Relaxed crystal structures

Sr3(BO3)P (P63/mmc), relaxed in r2SCAN+rVV10:
{"group": "P6_3/mmc", "cell": {"a": 5.245, "c": 12.66}, "sites": [["Sr", "2b", 0, 0, 0.25], ["Sr", "4f", "1/3", "2/3", 0.6003], ["B", "2c", "1/3", "2/3", 0.25], ["P", "2a", 0, 0, 0], ["O", "6h", 0.485, 0.97, 0.25]]}

Ca3(BO3)P (P63/mmc), relaxed in r2SCAN+rVV10:
{"group": "P6_3/mmc", "cell": {"a": 5.038, "c": 11.812}, "sites": [["Ca", "2b", 0, 0, 0.25], ["Ca", "4f", "1/3", "2/3", 0.6023], ["P", "2a", 0, 0, 0], ["B", "2c", "1/3", "2/3", 0.25], ["O", "6h", 0.4899, 0.9798, 0.25]]}
